Relaxed structures: Cmcm Ta3N5(110) on I41/a AgTcO4(001)

1 cell of Ta3N5(110) on 2 of AgTcO4(001), with [1-10] along [100]; the film is strained by +1.8% and −4.5% in the plane and +1.9% along its normal. The learned potential PET-MAD placed the film on the substrate, for up to three pairs of terminations. DFT then relaxed up to 6 Å on each side of the interface, with the rest of the substrate held and the rest of the film rigid, and the same atoms of each slab alone.

The interface (16 Ag, 70 N, 64 O, 42 Ta and 16 Tc atoms), relaxed in r2SCAN+rVV10:
208
Lattice="5.2266 0 0 0 10.4532 0 0 0 61.44" pbc="T T F"
O 3.758 0.839 6.636
O 1.46 4.388 6.635
O 3.758 6.066 6.636
O 1.46 9.615 6.635
Tc 2.61 5.226 7.584
Tc 2.61 10.452 7.584
Ag 5.222 2.613 7.718
Ag 5.222 7.839 7.718
O 1.785 1.201 8.53
O 3.436 4.027 8.534
O 1.785 6.427 8.53
O 3.436 9.254 8.534
O 4.447 1.225 9.624
O 0.774 4.006 9.617
O 4.447 6.452 9.624
O 0.774 9.233 9.617
Ag 2.609 2.612 10.5
Ag 2.609 7.839 10.5
Tc 5.226 0.001 10.563
Tc 5.226 5.227 10.563
O 1.219 0.755 11.522
O 4.009 4.471 11.523
O 1.219 5.981 11.522
O 4.009 9.697 11.523
O 4 1.883 12.509
O 1.227 3.343 12.509
O 4 7.11 12.509
O 1.227 8.57 12.509
Ag 2.613 0 13.475
Tc 0 2.613 13.475
Ag 2.613 5.227 13.475
Tc 0 7.84 13.475
O 0.73 1.387 14.441
O 4.497 3.84 14.441
O 0.73 6.613 14.441
O 4.497 9.067 14.441
O 3.343 1.387 15.37
O 1.883 3.84 15.37
O 3.343 6.613 15.37
O 1.883 9.067 15.37
Ag 0 0 16.336
Tc 2.613 2.613 16.336
Ag 0 5.227 16.336
Tc 2.613 7.84 16.336
O 1.387 1.883 17.302
O 3.84 3.343 17.302
O 1.387 7.11 17.302
O 3.84 8.57 17.302
O 3.84 0.73 18.232
O 1.387 4.497 18.232
O 3.84 5.957 18.232
O 1.387 9.723 18.232
Tc 2.613 0 19.198
Ag 0 2.613 19.198
Tc 2.613 5.227 19.198
Ag 0 7.84 19.198
O 1.883 1.227 20.164
O 3.343 4 20.164
O 1.883 6.453 20.164
O 3.343 9.226 20.164
O 4.497 1.227 21.093
O 0.73 4 21.093
O 4.497 6.453 21.093
O 0.73 9.226 21.093
Tc 0 0 22.059
Ag 2.613 2.613 22.059
Tc 0 5.227 22.059
Ag 2.613 7.84 22.059
O 1.227 0.73 23.026
O 4 4.497 23.026
O 1.227 5.957 23.026
O 4 9.723 23.026
O 1.201 8.593 23.94
O 1.283 3.213 24.014
O 4.005 7.11 23.956
O 3.963 1.962 24.254
Ag 2.61 0.14 24.873
Ag 2.627 5.28 24.916
Tc 5.191 7.911 24.928
Tc 0.059 2.682 25.111
O 4.449 9.172 25.839
O 4.744 4.07 25.939
O 0.735 6.771 25.971
O 0.61 1.479 26.243
O 2.312 3.577 26.552
O 3.327 6.811 26.691
O 1.879 9.445 26.704
Tc 2.616 8.134 27.566
Tc 2.106 3.435 28.24
Ag 0.256 0.437 28.285
Ag 5.047 5.867 28.259
O 0.436 3.508 28.54
O 1.433 7.519 28.595
O 3.828 8.752 28.671
O 2.778 1.949 28.872
O 2.852 4.836 28.973
N 4.927 0.055 30.349
N 4.844 6.694 30.395
N 4.181 3.375 30.85
Ta 4.005 8.599 30.818
Ta 3.499 1.454 31.033
Ta 3.469 5.302 31.089
N 2.527 7.288 31.318
N 2.555 9.95 31.253
N 1.677 1.995 31.686
N 1.639 4.765 31.686
Ta 0.949 0.157 31.984
Ta 0.917 6.601 32.001
Ta 0.331 3.366 32.303
N 5.121 8.613 32.398
N 4.439 1.487 32.697
N 4.427 5.232 32.732
N 1.032 6.78 34.061
N 1.041 10.42 34.055
N 0.323 3.364 34.361
Ta 0.002 8.606 34.461
Ta 4.633 1.364 34.709
Ta 4.631 5.385 34.72
N 3.837 7.238 35.06
N 3.839 9.961 35.058
N 2.961 1.995 35.41
N 2.96 4.751 35.423
Ta 2.149 0.113 35.756
Ta 2.154 6.625 35.756
Ta 1.589 3.373 35.969
N 1.236 8.598 36.092
N 0.546 1.539 36.357
N 0.541 5.202 36.357
N 2.316 6.766 37.773
N 2.324 10.428 37.77
N 1.625 3.373 38.037
Ta 1.273 8.599 38.163
Ta 0.707 1.396 38.377
Ta 0.713 5.343 38.372
N 5.138 7.223 38.73
N 5.141 9.975 38.736
N 4.257 1.996 39.088
N 4.258 4.748 39.087
Ta 3.458 0.113 39.448
Ta 3.463 6.625 39.448
Ta 2.898 3.373 39.661
N 2.545 8.598 39.784
N 1.854 1.539 40.049
N 1.85 5.202 40.049
N 3.625 6.766 41.465
N 3.632 10.428 41.462
N 2.934 3.373 41.729
Ta 2.582 8.599 41.855
Ta 2.015 1.396 42.069
Ta 2.021 5.343 42.064
N 1.221 7.223 42.422
N 1.223 9.975 42.427
N 0.339 1.996 42.78
N 0.341 4.748 42.779
Ta 4.766 0.113 43.14
Ta 4.771 6.625 43.14
Ta 4.207 3.373 43.353
N 3.854 8.598 43.476
N 3.163 1.539 43.741
N 3.159 5.202 43.741
N 4.934 6.766 45.157
N 4.941 10.428 45.154
N 4.243 3.373 45.421
Ta 3.89 8.599 45.547
Ta 3.324 1.396 45.761
Ta 3.33 5.343 45.755
N 2.529 7.223 46.114
N 2.532 9.975 46.119
N 1.648 1.996 46.472
N 1.649 4.748 46.471
Ta 0.849 0.113 46.832
Ta 0.854 6.625 46.831
Ta 0.289 3.373 47.045
N 5.162 8.598 47.168
N 4.472 1.539 47.433
N 4.467 5.202 47.433
N 1.016 6.766 48.849
N 1.023 10.428 48.846
N 0.325 3.373 49.113
Ta 5.199 8.599 49.238
Ta 4.639 5.343 49.447
Ta 4.633 1.396 49.453
N 3.838 7.223 49.806
N 3.841 9.975 49.811
N 2.947 2.003 50.109
N 2.949 4.739 50.106
Ta 2.146 0.131 50.489
Ta 2.151 6.602 50.488
Ta 1.575 3.371 50.705
N 1.227 8.6 50.872
N 0.552 1.536 51.135
N 0.549 5.207 51.137
N 2.422 6.758 52.483
N 2.42 10.437 52.486
N 1.712 3.371 52.743
Ta 1.241 8.598 52.981
Ta 0.683 1.388 53.246
Ta 0.683 5.353 53.244
N 5.19 7.21 53.568
N 5.191 9.985 53.575
N 4.331 2.056 53.952
N 4.334 4.683 53.955
Ta 3.308 0.095 54.108
Ta 3.309 6.651 54.107
Ta 2.813 3.371 54.282
N 2.701 8.597 54.492
N 1.998 1.536 54.796
N 2.003 5.207 54.793

The strained slab of Cmcm Ta3N5(110) alone (70 N and 42 Ta atoms), relaxed in r2SCAN+rVV10:
112
Lattice="5.2266 0 0 0 10.4532 0 0 0 38.4" pbc="T T F"
N 4.833 6.753 6.993
N 4.832 10.416 6.994
N 4.144 3.358 7.336
Ta 4.03 8.585 7.501
Ta 3.502 1.4 7.687
Ta 3.502 5.316 7.685
N 2.507 7.266 7.887
N 2.507 9.902 7.889
N 1.629 1.969 8.216
N 1.629 4.747 8.216
Ta 0.917 0.13 8.566
Ta 0.917 6.587 8.565
Ta 0.341 3.358 8.82
N 5.095 8.584 9.057
N 4.395 1.5 9.312
N 4.395 5.218 9.31
N 1.041 6.75 10.655
N 1.041 10.419 10.653
N 0.358 3.36 10.914
Ta 0.005 8.585 11.083
Ta 4.648 1.355 11.317
Ta 4.651 5.362 11.314
N 3.851 7.219 11.665
N 3.851 9.953 11.664
N 2.977 1.983 12.024
N 2.977 4.736 12.024
Ta 2.167 6.612 12.35
Ta 2.162 0.101 12.35
Ta 1.603 3.36 12.563
N 1.249 8.586 12.686
N 0.559 1.527 12.951
N 0.554 5.19 12.951
N 2.329 6.754 14.367
N 2.337 10.416 14.364
N 1.639 3.36 14.631
Ta 1.286 8.587 14.757
Ta 0.72 1.384 14.971
Ta 0.725 5.33 14.965
N 5.151 7.211 15.324
N 5.154 9.963 15.329
N 4.27 1.983 15.682
N 4.271 4.736 15.681
Ta 3.471 0.101 16.042
Ta 3.476 6.612 16.042
Ta 2.911 3.36 16.255
N 2.558 8.586 16.378
N 1.867 1.527 16.643
N 1.863 5.19 16.643
N 3.638 6.754 18.059
N 3.645 10.416 18.055
N 2.947 3.36 18.323
Ta 2.595 8.587 18.448
Ta 2.029 1.384 18.663
Ta 2.034 5.33 18.657
N 1.234 7.211 19.016
N 1.236 9.963 19.021
N 0.352 1.983 19.374
N 0.354 4.736 19.372
Ta 4.779 0.101 19.734
Ta 4.784 6.612 19.733
Ta 4.22 3.36 19.947
N 3.867 8.586 20.07
N 3.176 1.527 20.335
N 3.171 5.19 20.335
N 4.954 10.416 21.747
N 4.947 6.754 21.75
N 4.256 3.36 22.015
Ta 3.903 8.587 22.14
Ta 3.343 5.33 22.349
Ta 3.337 1.384 22.355
N 2.542 7.211 22.708
N 2.545 9.963 22.713
N 1.661 1.983 23.066
N 1.662 4.736 23.064
Ta 0.862 0.101 23.426
Ta 0.867 6.612 23.425
Ta 0.302 3.36 23.639
N 5.175 8.586 23.762
N 4.485 1.527 24.027
N 4.48 5.19 24.027
N 1.029 6.754 25.442
N 1.036 10.416 25.439
N 0.338 3.36 25.707
Ta 5.212 8.587 25.832
Ta 4.646 1.384 26.047
Ta 4.652 5.33 26.041
N 3.851 7.211 26.4
N 3.853 9.963 26.405
N 2.961 1.991 26.703
N 2.962 4.726 26.7
Ta 2.159 0.118 27.083
Ta 2.164 6.59 27.082
Ta 1.588 3.359 27.299
N 1.24 8.588 27.466
N 0.565 1.524 27.729
N 0.562 5.194 27.73
N 2.435 6.745 29.077
N 2.433 10.425 29.08
N 1.725 3.359 29.337
Ta 1.254 8.585 29.575
Ta 0.696 1.376 29.84
Ta 0.696 5.34 29.837
N 5.203 7.198 30.162
N 5.204 9.972 30.169
N 4.344 2.044 30.546
N 4.347 4.67 30.549
Ta 3.321 0.083 30.702
Ta 3.322 6.638 30.701
Ta 2.826 3.359 30.876
N 2.714 8.585 31.086
N 2.011 1.524 31.39
N 2.016 5.195 31.387
